Relaxed crystal structures

KMoO2 (R-3m), relaxed in r2SCAN+U:
{"group": "R-3m", "cell": {"a": 3.265, "c": 17.911}, "sites": [["K", "3a", 0, 0, 0], ["Mo", "3b", 0, 0, 0.5], ["O", "6c", 0, 0, 0.2268]]}

CsFe3Mo2O11 (P321), relaxed in r2SCAN+U:
{"group": "P321", "cell": {"a": 5.802, "c": 9.377}, "sites": [["Cs", "1b", 0, 0, 0.5], ["Fe", "3e", 0.3278, 0, 0], ["Mo", "2d", "1/3", "2/3", 0.2704], ["O", "1a", 0, 0, 0], ["O", "2d", "1/3", "2/3", 0.9916], ["O", "2d", "1/3", "2/3", 0.4532], ["O", "6g", 0.3121, 0.9505, 0.2119]]}

NaFeMoO5 (P3m1), relaxed in r2SCAN+U:
{"group": "P3m1", "cell": {"a": 6.639, "c": 11.484}, "sites": [["Fe", "1a", 0, 0, 0], ["Fe", "3d", 0.5015, 0.4985, 0.0089], ["O", "1b", "1/3", "2/3", 0.0321], ["O", "3d", 0.8309, 0.1691, 1.0042], ["O", "3d", 0.524, 0.476, 0.1885], ["Mo", "1c", "2/3", "1/3", 0.2479], ["O", "1c", "2/3", "1/3", 0.4], ["O", "1a", 0, 0, 0.1772], ["Mo", "1a", 0, 0, 0.3334], ["O", "3d", 0.1458, 0.8542, 0.3835], ["Na", "1b", "1/3", "2/3", 0.2717], ["Na", "3d", 0.5038, 0.4962, 0.5217], ["O", "3d", 0.857, 0.143, 0.6215], ["Mo", "1a", 0, 0, 0.6749], ["O", "1a", 0, 0, 0.8331], ["O", "1b", "1/3", "2/3", 0.629], ["Mo", "1b", "1/3", "2/3", 0.7819], ["O", "3d", 0.4771, 0.5229, 0.8376]]}

NaMnMoO5 (Cm), relaxed in r2SCAN+U:
{"group": "Cm", "cell": {"a": 11.124, "b": 7.021, "c": 11.283, "beta": 90.49}, "sites": [["Na", "2a", 0, 0, 0], ["Na", "2a", 0.188, 0, 0.72], ["Na", "4b", 0.2642, 0.251, 0.9766], ["Mn", "2a", 0.0115, 0, 0.4662], ["Mn", "2a", 0.5172, 0, 0.4604], ["Mn", "4b", 0.2686, 0.2513, 0.4678], ["Mo", "2a", 0.1855, 0, 0.2465], ["Mo", "2a", 0.5133, 0, 0.7907], ["Mo", "2a", 0.5217, 0, 0.1337], ["Mo", "2a", 0.8453, 0, 0.701], ["O", "2a", 0.0348, 0, 0.296], ["O", "2a", 0.1846, 0, 0.0912], ["O", "2a", 0.2043, 0, 0.489], ["O", "2a", 0.3622, 0, 0.8404], ["O", "2a", 0.5165, 0, 0.632], ["O", "2a", 0.5176, 0, 0.2936], ["O", "2a", 0.6698, 0, 0.0814], ["O", "2a", 0.7129, 0, 0.4548], ["O", "2a", 0.8494, 0, 0.8552], ["O", "2a", 0.9927, 0, 0.6417], ["O", "4b", 0.0887, 0.2934, 0.8409], ["O", "4b", 0.2575, 0.2107, 0.2992], ["O", "4b", 0.2756, 0.2904, 0.6426], ["O", "4b", 0.4483, 0.2038, 0.0786], ["O", "4b", 0.4555, 0.2509, 0.4635]]}

Ag4Fe2Mo3O14 (R3m), relaxed in r2SCAN+U:
{"group": "R3m", "cell": {"a": 6.633, "c": 51.108}, "sites": [["Fe", "3a", 0, 0, 0], ["Fe", "9b", 0.4988, 0.5012, 0.0023], ["O", "3a", 0, 0, 0.6739], ["O", "9b", 0.1687, 0.8313, 0.0015], ["O", "9b", 0.4767, 0.5233, 0.043], ["Mo", "3a", 0, 0, 0.3895], ["O", "3a", 0, 0, 0.4239], ["O", "3a", 0, 0, 0.0403], ["Mo", "3a", 0, 0, 0.0751], ["O", "9b", 0.8553, 0.1447, 0.0872], ["Ag", "3a", 0, 0, 0.7323], ["Ag", "9b", 0.5092, 0.4908, 0.1179], ["O", "9b", 0.1469, 0.8531, 0.1433], ["Mo", "3a", 0, 0, 0.1546], ["O", "3a", 0, 0, 0.1891], ["O", "3a", 0, 0, 0.8153], ["Mo", "3a", 0, 0, 0.8503], ["O", "9b", 0.52, 0.48, 0.1946], ["Ag", "3a", 0, 0, 0.5043], ["Ag", "9b", 0.156, 0.844, 0.2228], ["O", "9b", 0.8097, 0.1903, 0.2482], ["Mo", "3a", 0, 0, 0.9271], ["O", "3a", 0, 0, 0.9626], ["O", "3a", 0, 0, 0.5838], ["Mo", "3a", 0, 0, 0.6181], ["O", "9b", 0.1889, 0.8111, 0.2972]]}

Fe2MoO6 (R3m), relaxed in HSE06:
{"group": "R3m", "cell": {"a": 6.65, "c": 19.277}, "sites": [["Fe", "3a", 0, 0, 0], ["Fe", "9b", 0.5004, 0.4996, 0.0008], ["Mo", "3a", 0, 0, 0.8065], ["Mo", "3a", 0, 0, 0.1964], ["O", "3a", 0, 0, 0.3432], ["O", "9b", 0.8331, 0.1669, 0.9965], ["O", "9b", 0.5267, 0.4733, 0.104], ["O", "9b", 0.4751, 0.5249, 0.8967], ["O", "3a", 0, 0, 0.8971], ["O", "3a", 0, 0, 0.1052]]}

Na4Fe2Mo3O14 (R3m), relaxed in r2SCAN+U:
{"group": "R3m", "cell": {"a": 6.589, "c": 49.97}, "sites": [["Fe", "3a", 0, 0, 0], ["Fe", "9b", 0.4989, 0.5011, 0.0021], ["O", "3a", 0, 0, 0.6746], ["O", "9b", 0.1688, 0.8312, 0.0015], ["O", "9b", 0.4767, 0.5233, 0.0438], ["Mo", "3a", 0, 0, 0.3909], ["O", "3a", 0, 0, 0.4259], ["O", "3a", 0, 0, 0.0417], ["Mo", "3a", 0, 0, 0.0773], ["O", "9b", 0.8531, 0.1469, 0.089], ["Na", "3a", 0, 0, 0.7287], ["Na", "9b", 0.5034, 0.4966, 0.1191], ["O", "9b", 0.1472, 0.8528, 0.1446], ["Mo", "3a", 0, 0, 0.1563], ["O", "3a", 0, 0, 0.1917], ["O", "3a", 0, 0, 0.8131], ["Mo", "3a", 0, 0, 0.8489], ["O", "9b", 0.5192, 0.4808, 0.1934], ["Na", "3a", 0, 0, 0.5037], ["Na", "9b", 0.1599, 0.8401, 0.222], ["O", "9b", 0.8107, 0.1893, 0.2467], ["Mo", "3a", 0, 0, 0.9255], ["O", "3a", 0, 0, 0.962], ["O", "3a", 0, 0, 0.5812], ["Mo", "3a", 0, 0, 0.6162], ["O", "9b", 0.189, 0.811, 0.2962]]}

Na3FeMo2O9 (R3m), relaxed in r2SCAN+U:
{"group": "R3m", "cell": {"a": 6.557, "c": 65.582}, "sites": [["Fe", "3a", 0, 0, 0], ["Fe", "9b", 0.5009, 0.4991, 0.0019], ["O", "3a", 0, 0, 0.3397], ["O", "9b", 0.8315, 0.1685, 0.0015], ["O", "9b", 0.5228, 0.4772, 0.0337], ["Mo", "3a", 0, 0, 0.7109], ["O", "3a", 0, 0, 0.7376], ["O", "3a", 0, 0, 0.0323], ["Mo", "3a", 0, 0, 0.0594], ["O", "9b", 0.1477, 0.8523, 0.0684], ["Na", "3a", 0, 0, 0.381], ["Na", "9b", 0.4964, 0.5036, 0.091], ["O", "9b", 0.8522, 0.1478, 0.1109], ["Mo", "3a", 0, 0, 0.1199], ["O", "3a", 0, 0, 0.1469], ["O", "3a", 0, 0, 0.4456], ["Mo", "3a", 0, 0, 0.4727], ["O", "9b", 0.4813, 0.5187, 0.1481], ["Na", "3a", 0, 0, 0.7965], ["Na", "9b", 0.8334, 0.1666, 0.1694], ["O", "9b", 0.1855, 0.8145, 0.1895], ["Mo", "3a", 0, 0, 0.5317], ["O", "3a", 0, 0, 0.5587], ["O", "3a", 0, 0, 0.8574], ["Mo", "3a", 0, 0, 0.8846], ["O", "9b", 0.8146, 0.1854, 0.2266], ["Na", "3a", 0, 0, 0.209], ["Na", "9b", 0.1731, 0.8269, 0.2482], ["O", "9b", 0.522, 0.478, 0.2674], ["Mo", "3a", 0, 0, 0.9433], ["O", "3a", 0, 0, 0.9712], ["O", "3a", 0, 0, 0.2684], ["Mo", "3a", 0, 0, 0.295], ["O", "9b", 0.1448, 0.8552, 0.3053]]}

Na9Fe4VMo5O28 (R3m), relaxed in r2SCAN+U:
{"group": "R3m", "cell": {"a": 6.552, "c": 50}, "sites": [["Fe", "3a", 0, 0, 0], ["Fe", "9b", 0.5013, 0.4987, 0.0001], ["O", "3a", 0, 0, 0.6744], ["O", "9b", 0.1683, 0.8317, 0], ["O", "9b", 0.4773, 0.5227, 0.0424], ["Mo", "3a", 0, 0, 0.3894], ["O", "3a", 0, 0, 0.4246], ["O", "3a", 0, 0, 0.041], ["Mo", "3a", 0, 0, 0.0766], ["O", "9b", 0.8525, 0.1475, 0.0884], ["Na", "3a", 0, 0, 0.7268], ["Na", "9b", 0.5033, 0.4967, 0.1175], ["O", "9b", 0.1479, 0.8521, 0.144], ["Mo", "3a", 0, 0, 0.1557], ["O", "3a", 0, 0, 0.1911], ["O", "3a", 0, 0, 0.8123], ["Mo", "3a", 0, 0, 0.8479], ["O", "9b", 0.5187, 0.4813, 0.1927], ["Na", "3a", 0, 0, 0.5019], ["Na", "9b", 0.1659, 0.8341, 0.2205], ["O", "9b", 0.8141, 0.1859, 0.2468], ["Mo", "3a", 0, 0, 0.9251], ["O", "3a", 0, 0, 0.9607], ["O", "3a", 0, 0, 0.582], ["V", "3a", 0, 0, 0.6153], ["O", "9b", 0.1913, 0.8087, 0.2948], ["Na", "3a", 0, 0, 0.2745]]}

Na9Fe4Mo5O24(PO4) (R3m), relaxed in r2SCAN+U:
{"group": "R3m", "cell": {"a": 6.534, "c": 49.711}, "sites": [["Fe", "3a", 0, 0, 0], ["Fe", "9b", 0.5031, 0.4969, -0.0003], ["O", "3a", 0, 0, 0.6755], ["O", "9b", 0.17, 0.83, 0.999], ["O", "9b", 0.4775, 0.5225, 0.0423], ["Mo", "3a", 0, 0, 0.3893], ["O", "3a", 0, 0, 0.4247], ["O", "3a", 0, 0, 0.0406], ["Mo", "3a", 0, 0, 0.0766], ["O", "9b", 0.8524, 0.1476, 0.0884], ["Na", "3a", 0, 0, 0.7269], ["Na", "9b", 0.5031, 0.4969, 0.118], ["O", "9b", 0.1482, 0.8518, 0.1445], ["Mo", "3a", 0, 0, 0.1564], ["O", "3a", 0, 0, 0.192], ["O", "3a", 0, 0, 0.8129], ["Mo", "3a", 0, 0, 0.8487], ["O", "9b", 0.5183, 0.4817, 0.1936], ["Na", "3a", 0, 0, 0.5026], ["Na", "9b", 0.1682, 0.8318, 0.2221], ["O", "9b", 0.8147, 0.1853, 0.2473], ["Mo", "3a", 0, 0, 0.9254], ["O", "3a", 0, 0, 0.9611], ["O", "3a", 0, 0, 0.5856], ["P", "3a", 0, 0, 0.616], ["O", "9b", 0.2049, 0.7951, 0.2943], ["Na", "3a", 0, 0, 0.275]]}

Na9Fe4Mo5O24(PO4) (R3m), relaxed in r2SCAN+U:
{"group": "R3m", "cell": {"a": 6.441, "c": 51.367}, "sites": [["Fe", "3a", 0, 0, 0], ["Fe", "9b", 0.4984, 0.5016, 0.0153], ["O", "3a", 0, 0, 0.6856], ["O", "9b", 0.162, 0.838, 0.0123], ["O", "9b", 0.479, 0.521, 0.0548], ["Mo", "3a", 0, 0, 0.4023], ["O", "3a", 0, 0, 0.4362], ["O", "3a", 0, 0, 0.06], ["Mo", "3a", 0, 0, 0.0936], ["O", "9b", 0.8468, 0.1532, 0.1041], ["Na", "3a", 0, 0, 0.7443], ["Na", "9b", 0.5043, 0.4957, 0.1321], ["O", "9b", 0.1497, 0.8503, 0.1578], ["Mo", "3a", 0, 0, 0.1695], ["O", "3a", 0, 0, 0.2041], ["O", "3a", 0, 0, 0.8275], ["Mo", "3a", 0, 0, 0.8622], ["O", "9b", 0.5155, 0.4845, 0.2062], ["Na", "3a", 0, 0, 0.5157], ["Na", "9b", 0.1647, 0.8353, 0.2334], ["O", "9b", 0.7998, 0.2002, 0.2595], ["P", "3a", 0, 0, 0.9339], ["O", "3a", 0, 0, 0.9653], ["O", "3a", 0, 0, 0.5952], ["Mo", "3a", 0, 0, 0.6289], ["O", "9b", 0.1853, 0.8147, 0.3089], ["Na", "3a", 0, 0, 0.2846]]}
